Relaxed structures from a DFT study of Mn substituting for Sc at the Σ3 (112)[1-10] symmetric tilt grain boundary in L12 Al3Sc

They can include metastable forms and reference structures, such as a clean host or a free molecule. Learned potentials proposed many of the starting structures, and made any amorphous part.

A periodic cell (Al180MnSc59, net moment 3 μB), relaxed in r2SCAN with the first 40 atoms held:
240
Lattice="11.5587 7.0782 0 -11.5587 7.0782 0 0 0 25.6101" pbc="T T T"
Sc 0 2.244 0.125
Sc 0 9.322 0.125
Al -7.167 4.613 0.354
Al -4.392 4.613 0.354
Al 4.392 4.613 0.354
Al 7.167 4.613 0.354
Al -1.486 4.699 0.416
Al 1.485 4.699 0.416
Al -1.486 11.777 0.416
Al 1.485 11.777 0.416
Sc -2.957 2.21 0.86
Sc 2.957 2.21 0.86
Al -5.78 9.195 0.866
Al 5.779 9.195 0.866
Sc -2.957 9.288 0.86
Sc 2.957 9.288 0.86
Al -10.169 7.025 1.826
Al -1.39 7.025 1.826
Al 1.39 7.025 1.826
Al 10.169 7.025 1.826
Al -7.186 6.944 1.862
Al -4.374 6.944 1.862
Al 4.373 6.943 1.862
Al 7.185 6.943 1.862
Al -5.78 4.835 23.697
Sc -2.883 4.805 23.654
Sc 2.883 4.805 23.654
Al 5.779 4.835 23.697
Sc -2.883 11.883 23.654
Sc 2.883 11.883 23.654
Al 0 4.733 23.753
Al 0 11.811 23.753
Al -9.997 7.127 24.718
Al -1.562 7.127 24.718
Al 1.562 7.127 24.718
Al 9.997 7.127 24.718
Al -7.208 7.172 24.718
Al -4.351 7.172 24.718
Al 4.351 7.172 24.718
Al 7.208 7.172 24.718
Al 2.902 4.56 2.748
Al -2.9 11.64 2.75
Al 2.901 11.638 2.749
Sc -5.78 4.554 2.78
Al -2.9 4.566 2.75
Sc 0.001 4.608 2.781
Sc 5.78 4.555 2.781
Sc 0 11.687 2.783
Al -1.426 2.21 3.418
Al 1.424 2.211 3.42
Al -1.424 9.289 3.422
Al 1.423 9.29 3.42
Al -7.223 9.268 3.478
Al -4.335 9.272 3.483
Al 4.335 9.268 3.478
Al 7.225 9.27 3.479
Sc -8.676 6.949 4.362
Al -5.78 6.949 4.359
Sc 2.885 6.949 4.362
Al 5.781 6.944 4.362
Sc 8.675 6.949 4.367
Sc -2.883 6.959 4.379
Al 0 6.972 4.358
Al -0.001 14.044 4.36
Al -7.227 4.59 5.236
Al -4.329 4.596 5.235
Al -1.446 4.607 5.232
Al 1.446 4.602 5.229
Al 4.336 4.589 5.237
Al 7.229 4.589 5.239
Al -1.447 11.677 5.237
Al 1.441 11.678 5.233
Al -2.881 2.235 5.996
Sc -0.005 2.235 5.984
Al 2.88 2.234 5.993
Sc -5.775 9.294 6.017
Al -2.882 9.312 6.027
Sc -0.008 9.315 5.999
Al 2.882 9.312 5.994
Sc 5.785 9.291 6.004
Al -10.126 6.939 6.882
Al -7.239 6.93 6.864
Al -4.322 6.94 6.88
Al 1.443 6.944 6.874
Al 4.332 6.926 6.87
Al 7.237 6.922 6.877
Al 10.116 6.935 6.89
Al -1.446 6.956 6.895
Al 5.787 4.548 7.775
Al -5.78 4.558 7.758
Sc -2.895 4.596 7.786
Al -0.001 4.589 7.757
Sc 2.903 4.58 7.783
Sc -2.892 11.662 7.788
Al -0.011 11.65 7.784
Sc 2.884 11.657 7.787
Al -1.434 2.211 8.481
Al 1.425 2.214 8.48
Al -7.227 9.268 8.477
Al -4.309 9.273 8.537
Al 1.423 9.295 8.49
Al 4.337 9.266 8.47
Al 7.234 9.264 8.473
Al -1.464 9.297 8.559
Sc -5.799 6.905 9.323
Al -8.668 6.927 9.391
Sc 0.017 6.94 9.398
Al 2.914 6.927 9.388
Sc 5.792 6.902 9.353
Al 8.658 6.892 9.434
Al -2.91 6.978 9.422
Sc -0.015 14.008 9.43
Al -1.512 4.699 10.403
Al 1.494 4.673 10.386
Al 1.484 11.736 10.412
Al -7.192 4.638 10.503
Al 4.383 4.62 10.533
Al -4.353 4.661 10.527
Al -1.557 11.657 10.518
Al 7.228 4.553 10.596
Sc 2.873 2.25 10.842
Sc -2.88 2.251 10.844
Mn -2.922 9.286 10.805
Sc 2.9 9.326 10.84
Al -0.006 2.328 10.941
Al -5.769 9.248 10.873
Al 5.79 9.296 10.884
Al -0.021 9.372 10.942
Al -10.011 7.031 11.917
Al -7.211 6.984 11.912
Al -4.34 7.022 11.887
Al 1.573 7.03 11.908
Al 4.366 6.976 11.918
Al 7.221 6.964 11.917
Al 10.005 7.013 11.931
Al -1.577 7.084 11.875
Sc 0.001 4.857 12.931
Al -4.341 9.595 13.044
Sc 0.031 11.94 12.995
Al -1.558 9.534 13.09
Al -7.148 9.559 13.122
Al 4.403 9.552 13.147
Al 7.175 9.556 13.149
Al -1.48 2.395 13.211
Al 1.482 2.397 13.21
Al 1.493 9.46 13.19
Sc -2.959 4.907 13.621
Al 5.791 4.971 13.619
Sc 2.962 4.87 13.661
Al -5.777 4.968 13.655
Sc 2.964 11.948 13.661
Sc -2.944 11.986 13.687
Al 1.384 7.147 14.62
Al -10.153 7.153 14.63
Al -4.372 7.248 14.619
Al -1.397 7.184 14.577
Al 10.18 7.161 14.639
Al -7.18 7.234 14.652
Al 4.374 7.226 14.656
Al 7.19 7.234 14.663
Al -2.896 2.536 15.536
Al 2.911 2.52 15.536
Sc -5.761 9.62 15.536
Al -2.897 9.603 15.49
Sc -0.015 9.57 15.529
Al 2.897 9.597 15.537
Sc 0.006 2.485 15.577
Sc 5.783 9.609 15.574
Al -4.331 4.904 16.25
Al -1.416 4.895 16.177
Al 1.429 4.876 16.205
Al -1.422 11.957 16.218
Al 1.422 11.953 16.203
Al -7.219 4.893 16.264
Al 4.342 4.889 16.266
Al 7.229 4.895 16.268
Al -5.773 7.218 17.14
Sc -2.883 7.219 17.13
Al -0.002 7.202 17.133
Sc 2.883 7.205 17.15
Al 0.005 0.114 17.153
Sc -8.668 7.206 17.154
Al 5.781 7.21 17.151
Sc 8.677 7.213 17.157
Al -1.443 2.479 18.019
Al 1.45 2.474 18.02
Al -7.219 9.562 18.014
Al -4.333 9.563 18.01
Al -1.441 9.555 18.001
Al 1.441 9.553 18.005
Al 4.332 9.559 18.021
Al 7.227 9.564 18.025
Al -2.88 4.844 18.776
Sc 0.001 4.84 18.766
Al 2.883 4.839 18.782
Sc -5.777 4.858 18.791
Sc 5.782 4.855 18.795
Al -2.879 11.917 18.785
Sc 0.003 11.915 18.777
Al 2.884 11.917 18.784
Al -4.324 7.218 19.649
Al -10.116 7.203 19.669
Al -7.225 7.218 19.654
Al -1.441 7.205 19.658
Al 1.436 7.205 19.661
Al 4.327 7.215 19.657
Al 7.233 7.216 19.659
Al 10.122 7.205 19.669
Al 0.001 2.473 20.548
Al 0 9.547 20.541
Al -5.776 9.573 20.542
Al 5.78 9.577 20.55
Sc -2.893 2.48 20.563
Sc 2.896 2.479 20.563
Sc -2.892 9.557 20.557
Sc 2.893 9.557 20.56
Al -1.433 4.846 21.276
Al 1.432 4.845 21.277
Al -7.227 4.868 21.272
Al -4.326 4.871 21.267
Al 4.331 4.867 21.273
Al 7.231 4.866 21.271
Al -1.431 11.919 21.28
Al 1.433 11.921 21.279
Sc -5.777 7.215 22.135
Sc 5.78 7.213 22.136
Sc 0.001 0.103 22.207
Al -8.654 7.207 22.187
Al -2.902 7.208 22.182
Sc 0 7.182 22.204
Al 2.902 7.208 22.186
Al 8.656 7.208 22.186
Al -1.494 2.386 23.176
Al 1.493 2.386 23.176
Al -1.494 9.464 23.174
Al 1.493 9.463 23.175
Al -7.2 9.496 23.286
Al -4.359 9.497 23.281
Al 4.359 9.496 23.285
Al 7.199 9.497 23.284

A periodic cell (Al180MnSc59, net moment 3.9 μB), relaxed in r2SCAN with the first 40 atoms held:
240
Lattice="11.5587 7.0782 0 -11.5587 7.0782 0 0 0 25.6101" pbc="T T T"
Sc 0 2.244 0.125
Sc 0 9.322 0.125
Al -7.167 4.613 0.354
Al -4.392 4.613 0.354
Al 4.392 4.613 0.354
Al 7.167 4.613 0.354
Al -1.486 4.699 0.416
Al 1.485 4.699 0.416
Al -1.486 11.777 0.416
Al 1.485 11.777 0.416
Sc -2.957 2.21 0.86
Sc 2.957 2.21 0.86
Al -5.78 9.195 0.866
Al 5.779 9.195 0.866
Sc -2.957 9.288 0.86
Sc 2.957 9.288 0.86
Al -10.169 7.025 1.826
Al -1.39 7.025 1.826
Al 1.39 7.025 1.826
Al 10.169 7.025 1.826
Al -7.186 6.944 1.862
Al -4.374 6.944 1.862
Al 4.373 6.943 1.862
Al 7.185 6.943 1.862
Al -5.78 4.835 23.697
Sc -2.883 4.805 23.654
Sc 2.883 4.805 23.654
Al 5.779 4.835 23.697
Sc -2.883 11.883 23.654
Sc 2.883 11.883 23.654
Al 0 4.733 23.753
Al 0 11.811 23.753
Al -9.997 7.127 24.718
Al -1.562 7.127 24.718
Al 1.562 7.127 24.718
Al 9.997 7.127 24.718
Al -7.208 7.172 24.718
Al -4.351 7.172 24.718
Al 4.351 7.172 24.718
Al 7.208 7.172 24.718
Al -2.899 4.558 2.75
Al 2.901 4.557 2.749
Al -2.9 11.633 2.746
Al 2.903 11.633 2.745
Sc -5.778 4.55 2.778
Sc 0.001 4.604 2.78
Sc 5.779 4.55 2.777
Sc 0.001 11.678 2.776
Al -1.424 2.206 3.416
Al 1.425 2.207 3.417
Al -1.424 9.281 3.422
Al 1.425 9.282 3.422
Al -7.222 9.264 3.476
Al -4.335 9.263 3.478
Al 4.336 9.262 3.477
Al 7.223 9.265 3.477
Al 0.001 14.037 4.35
Sc -8.67 6.939 4.354
Al -5.775 6.937 4.361
Sc -2.881 6.942 4.368
Sc 2.883 6.941 4.367
Al 5.777 6.938 4.361
Sc 8.672 6.941 4.354
Al 0.001 6.957 4.361
Al -7.221 4.584 5.233
Al -4.328 4.584 5.237
Al -1.441 4.596 5.237
Al 1.445 4.595 5.236
Al 4.332 4.584 5.238
Al 7.225 4.584 5.231
Al -1.445 11.666 5.223
Al 1.449 11.666 5.221
Al -2.884 2.224 5.985
Sc 0.001 2.225 5.977
Al 2.886 2.225 5.985
Sc -5.775 9.285 6.002
Al -2.879 9.298 5.995
Sc 0.001 9.297 5.99
Al 2.882 9.299 5.995
Sc 5.777 9.285 6.002
Al -10.112 6.925 6.859
Al -7.223 6.915 6.863
Al -4.319 6.914 6.876
Al -1.438 6.921 6.895
Al 1.441 6.92 6.894
Al 4.321 6.914 6.876
Al 7.226 6.915 6.863
Al 10.115 6.926 6.858
Al 0.001 11.646 7.746
Al -5.774 4.555 7.759
Sc -2.883 4.566 7.808
Al 0.002 4.567 7.782
Sc 2.888 4.565 7.808
Al 5.777 4.555 7.758
Sc -2.893 11.645 7.774
Sc 2.896 11.645 7.774
Al -1.439 2.176 8.453
Al 1.443 2.176 8.453
Al -7.221 9.252 8.459
Al -4.322 9.255 8.476
Al -1.432 9.276 8.489
Al 1.435 9.276 8.49
Al 4.324 9.256 8.475
Al 7.223 9.253 8.461
Al -8.648 6.904 9.378
Sc -5.762 6.913 9.354
Al -2.883 6.897 9.437
Sc 0.001 6.933 9.426
Al 2.886 6.896 9.439
Sc 5.764 6.912 9.354
Al 8.651 6.905 9.381
Sc 0.002 13.988 9.376
Al -1.503 11.747 10.4
Al 1.507 11.746 10.4
Al -7.193 4.638 10.517
Al 7.197 4.639 10.521
Al -4.332 4.639 10.557
Al -1.449 4.641 10.595
Al 1.454 4.642 10.598
Al 4.337 4.638 10.557
Sc -2.895 2.22 10.812
Sc 2.898 2.219 10.812
Al 0.001 2.239 10.858
Al -5.775 9.295 10.885
Sc -2.88 9.323 10.852
Sc 2.882 9.323 10.854
Al 5.777 9.296 10.885
Al 0.001 9.389 10.956
Al -10.02 7.043 11.897
Al -7.206 6.989 11.916
Al -4.324 6.983 11.935
Al 4.324 6.984 11.936
Al 7.208 6.989 11.915
Al 10.021 7.042 11.896
Al -1.512 7.009 11.976
Al 1.513 7.01 11.976
Sc 0.002 11.944 12.941
Al -1.407 2.565 13.125
Al 1.411 2.564 13.127
Al -7.185 9.601 13.128
Al -4.394 9.572 13.149
Al 7.187 9.601 13.129
Al -1.481 9.481 13.225
Al 1.484 9.481 13.227
Al 4.397 9.572 13.15
Mn 0.001 5.07 13.291
Al -5.769 5 13.648
Al 5.77 5.001 13.645
Sc -2.927 4.918 13.679
Sc 2.927 4.918 13.68
Sc -2.954 11.983 13.66
Sc 2.955 11.982 13.661
Al -10.17 7.209 14.601
Al 10.172 7.211 14.599
Al -1.386 7.184 14.672
Al 1.389 7.184 14.674
Al -7.183 7.259 14.652
Al -4.369 7.253 14.672
Al 4.372 7.253 14.673
Al 7.186 7.259 14.652
Al -2.88 2.548 15.503
Al 2.881 2.549 15.505
Sc 0 2.538 15.55
Sc -5.789 9.639 15.565
Al -2.904 9.626 15.55
Sc 0 9.587 15.592
Al 2.903 9.625 15.553
Sc 5.79 9.637 15.566
Al -1.426 4.898 16.247
Al 1.428 4.899 16.247
Al -1.417 11.991 16.195
Al 1.419 11.991 16.195
Al -7.222 4.917 16.269
Al -4.335 4.914 16.277
Al 4.335 4.913 16.278
Al 7.222 4.918 16.268
Al 0 0.144 17.133
Sc -8.679 7.234 17.141
Sc 8.679 7.235 17.14
Al -5.783 7.231 17.153
Sc -2.886 7.227 17.17
Al 0 7.214 17.177
Sc 2.886 7.225 17.172
Al 5.784 7.232 17.154
Al -1.443 2.495 18.014
Al 1.442 2.495 18.016
Al -7.233 9.582 18.02
Al -4.339 9.578 18.03
Al -1.447 9.572 18.032
Al 1.446 9.57 18.034
Al 4.337 9.578 18.029
Al 7.231 9.581 18.021
Sc -5.78 4.87 18.801
Al -2.883 4.853 18.794
Sc 0 4.853 18.795
Al 2.882 4.853 18.794
Sc 5.78 4.871 18.801
Al -2.881 11.936 18.782
Sc 0.001 11.935 18.771
Al 2.881 11.937 18.782
Al -10.12 7.217 19.663
Al -7.234 7.23 19.657
Al -4.331 7.229 19.666
Al -1.44 7.219 19.683
Al 1.44 7.218 19.683
Al 4.33 7.229 19.666
Al 7.234 7.23 19.657
Al 10.12 7.219 19.662
Al -0.001 2.48 20.549
Sc -2.893 2.489 20.566
Sc 2.892 2.489 20.567
Al -5.781 9.585 20.553
Sc -2.896 9.569 20.571
Al 0 9.562 20.557
Sc 2.895 9.569 20.572
Al 5.78 9.585 20.553
Al -7.231 4.879 21.273
Al -4.33 4.876 21.275
Al -1.433 4.851 21.286
Al 1.432 4.853 21.286
Al 4.331 4.875 21.277
Al 7.232 4.879 21.271
Al -1.433 11.933 21.279
Al 1.432 11.934 21.278
Sc -5.781 7.22 22.14
Sc 5.781 7.219 22.14
Sc 0 0.11 22.206
Al -8.657 7.213 22.188
Al -2.904 7.214 22.192
Sc 0 7.188 22.216
Al 2.903 7.214 22.193
Al 8.656 7.213 22.188
Al -1.494 2.388 23.179
Al 1.493 2.388 23.179
Al -1.496 9.467 23.183
Al 1.494 9.466 23.183
Al -7.2 9.498 23.29
Al -4.361 9.499 23.292
Al 4.358 9.498 23.294
Al 7.198 9.499 23.289

A periodic cell (Al180MnSc59, net moment 3.5 μB), relaxed in r2SCAN with the first 40 atoms held:
240
Lattice="11.5587 7.0782 0 -11.5587 7.0782 0 0 0 25.6101" pbc="T T T"
Sc 0 2.244 0.125
Sc 0 9.322 0.125
Al -7.167 4.613 0.354
Al -4.392 4.613 0.354
Al 4.392 4.613 0.354
Al 7.167 4.613 0.354
Al -1.486 4.699 0.416
Al 1.485 4.699 0.416
Al -1.486 11.777 0.416
Al 1.485 11.777 0.416
Sc -2.957 2.21 0.86
Sc 2.957 2.21 0.86
Al -5.78 9.195 0.866
Al 5.779 9.195 0.866
Sc -2.957 9.288 0.86
Sc 2.957 9.288 0.86
Al -10.169 7.025 1.826
Al -1.39 7.025 1.826
Al 1.39 7.025 1.826
Al 10.169 7.025 1.826
Al -7.186 6.944 1.862
Al -4.374 6.944 1.862
Al 4.373 6.943 1.862
Al 7.185 6.943 1.862
Al -5.78 4.835 23.697
Sc -2.883 4.805 23.654
Sc 2.883 4.805 23.654
Al 5.779 4.835 23.697
Sc -2.883 11.883 23.654
Sc 2.883 11.883 23.654
Al 0 4.733 23.753
Al 0 11.811 23.753
Al -9.997 7.127 24.718
Al -1.562 7.127 24.718
Al 1.562 7.127 24.718
Al 9.997 7.127 24.718
Al -7.208 7.172 24.718
Al -4.351 7.172 24.718
Al 4.351 7.172 24.718
Al 7.208 7.172 24.718
Al -2.899 4.574 2.748
Al 2.901 4.574 2.747
Al -2.899 11.654 2.75
Al 2.902 11.653 2.749
Sc -5.779 4.566 2.782
Sc 0.002 4.618 2.782
Sc 5.78 4.566 2.782
Sc 0.001 11.698 2.785
Al -1.421 2.222 3.415
Al 1.423 2.224 3.416
Al -1.422 9.302 3.411
Al 1.424 9.303 3.413
Al -7.223 9.282 3.476
Al -4.335 9.284 3.477
Al 4.337 9.282 3.475
Al 7.225 9.283 3.477
Sc -8.674 6.971 4.365
Al -5.78 6.967 4.361
Sc -2.883 6.972 4.362
Al 0.002 6.988 4.354
Sc 2.886 6.97 4.361
Al 5.781 6.967 4.361
Sc 8.677 6.973 4.366
Al 0.001 14.066 4.361
Al -7.224 4.618 5.238
Al -4.33 4.617 5.233
Al -1.442 4.628 5.228
Al 1.446 4.626 5.227
Al 4.336 4.618 5.235
Al 7.229 4.619 5.237
Al -1.442 11.71 5.234
Al 1.446 11.709 5.233
Al -2.878 2.259 6.001
Sc 0.001 2.264 5.992
Al 2.882 2.26 6.001
Sc -5.781 9.323 6.01
Al -2.881 9.341 5.994
Sc 0.001 9.344 5.981
Al 2.885 9.342 5.994
Sc 5.785 9.323 6.01
Al -10.119 6.976 6.885
Al -7.235 6.965 6.874
Al -4.329 6.964 6.867
Al -1.438 6.979 6.872
Al 1.443 6.977 6.871
Al 4.333 6.963 6.867
Al 7.239 6.966 6.874
Al 10.123 6.978 6.886
Al -5.777 4.601 7.763
Sc -2.89 4.621 7.768
Al 0.002 4.63 7.756
Sc 2.895 4.621 7.767
Al 5.781 4.601 7.762
Sc -2.89 11.701 7.782
Al 0.002 11.71 7.766
Sc 2.896 11.7 7.782
Al -1.432 2.259 8.506
Al 1.437 2.26 8.506
Al -7.236 9.314 8.495
Al -4.332 9.309 8.483
Al -1.43 9.335 8.484
Al 1.436 9.336 8.485
Al 4.335 9.309 8.481
Al 7.239 9.314 8.498
Sc -5.783 6.961 9.347
Sc 5.785 6.961 9.347
Al -8.659 6.976 9.409
Al -2.903 6.967 9.388
Sc 0.002 6.999 9.4
Al 2.907 6.966 9.387
Al 8.663 6.977 9.41
Sc 0.002 14.078 9.432
Al -1.483 4.713 10.369
Al 1.489 4.712 10.367
Al -1.494 11.797 10.409
Al 1.499 11.796 10.408
Al -7.191 4.674 10.5
Al -4.351 4.675 10.491
Al 4.357 4.674 10.489
Al 7.198 4.675 10.502
Sc -2.86 2.303 10.9
Sc 2.866 2.301 10.9
Al -5.784 9.334 10.904
Al 5.788 9.334 10.905
Sc -2.882 9.366 10.854
Sc 2.887 9.366 10.855
Al 0.002 2.365 10.997
Al 0.002 9.439 10.951
Al -7.219 6.999 11.927
Al -4.359 6.997 11.916
Al -1.555 7.043 11.906
Al 1.558 7.045 11.906
Al 4.362 6.997 11.917
Al 7.222 6.998 11.926
Al -10.011 7.062 11.958
Al 10.015 7.06 11.958
Sc 0.003 4.848 12.93
Sc 0.003 11.932 12.97
Al -7.163 9.52 13.19
Al -4.383 9.537 13.169
Al -1.478 9.456 13.225
Al 1.485 9.456 13.227
Al 4.388 9.538 13.169
Al 7.166 9.521 13.19
Al -1.41 2.405 13.321
Al 1.418 2.406 13.321
Sc -2.978 4.87 13.618
Sc 2.981 4.869 13.62
Al -5.785 4.943 13.666
Al 5.789 4.943 13.666
Sc -2.957 11.943 13.665
Sc 2.959 11.942 13.669
Al -1.386 7.102 14.62
Al 1.389 7.1 14.62
Al -10.176 7.148 14.663
Al 10.176 7.148 14.663
Al -7.182 7.2 14.672
Al -4.365 7.198 14.661
Al 4.37 7.199 14.661
Al 7.186 7.2 14.672
Mn 0.002 2.363 15.631
Al -2.869 2.469 15.551
Al 2.871 2.472 15.553
Sc 0.001 9.517 15.588
Sc -5.772 9.573 15.591
Al -2.894 9.57 15.552
Al 2.896 9.571 15.554
Sc 5.775 9.574 15.59
Al -1.376 4.756 16.12
Al 1.379 4.758 16.121
Al -1.413 11.929 16.205
Al 1.415 11.931 16.205
Al -4.316 4.848 16.258
Al 4.318 4.846 16.259
Al -7.224 4.857 16.276
Al 7.225 4.858 16.273
Al 0 0.111 17.13
Al 0 7.127 17.123
Sc -2.873 7.159 17.147
Sc 2.874 7.158 17.148
Sc -8.662 7.161 17.173
Al -5.771 7.178 17.159
Al 5.773 7.178 17.159
Sc 8.662 7.162 17.171
Al -1.421 2.441 17.968
Al 1.42 2.441 17.969
Al -7.235 9.527 18.024
Al -4.328 9.528 18.033
Al -1.443 9.517 18.024
Al 1.443 9.515 18.025
Al 4.328 9.528 18.032
Al 7.234 9.527 18.026
Sc -5.766 4.824 18.792
Al -2.869 4.795 18.769
Sc 0.001 4.81 18.768
Al 2.869 4.796 18.768
Sc 5.767 4.824 18.791
Al -2.882 11.883 18.787
Sc 0.001 11.892 18.774
Al 2.882 11.885 18.788
Al -10.124 7.186 19.657
Al -7.227 7.191 19.663
Al -4.322 7.19 19.657
Al -1.436 7.172 19.659
Al 1.436 7.17 19.66
Al 4.323 7.189 19.657
Al 7.227 7.193 19.662
Al 10.123 7.187 19.657
Al 0 2.452 20.52
Al 0 9.528 20.548
Sc -2.892 2.46 20.557
Sc 2.89 2.46 20.558
Sc -2.889 9.537 20.564
Sc 2.888 9.536 20.564
Al -5.778 9.556 20.551
Al 5.778 9.556 20.551
Al -7.226 4.848 21.275
Al -4.326 4.849 21.271
Al -1.432 4.821 21.277
Al 1.431 4.822 21.277
Al 4.327 4.849 21.273
Al 7.228 4.849 21.273
Al -1.431 11.905 21.282
Al 1.431 11.906 21.281
Sc -5.778 7.202 22.139
Sc 5.779 7.202 22.138
Sc 0 0.098 22.193
Al -8.655 7.2 22.187
Al -2.902 7.196 22.184
Sc 0 7.167 22.203
Al 2.901 7.195 22.184
Al 8.655 7.2 22.186
Al -1.494 2.382 23.172
Al 1.493 2.382 23.172
Al -1.492 9.459 23.172
Al 1.491 9.459 23.173
Al -7.199 9.494 23.283
Al -4.36 9.494 23.279
Al 4.358 9.492 23.279
Al 7.197 9.494 23.281
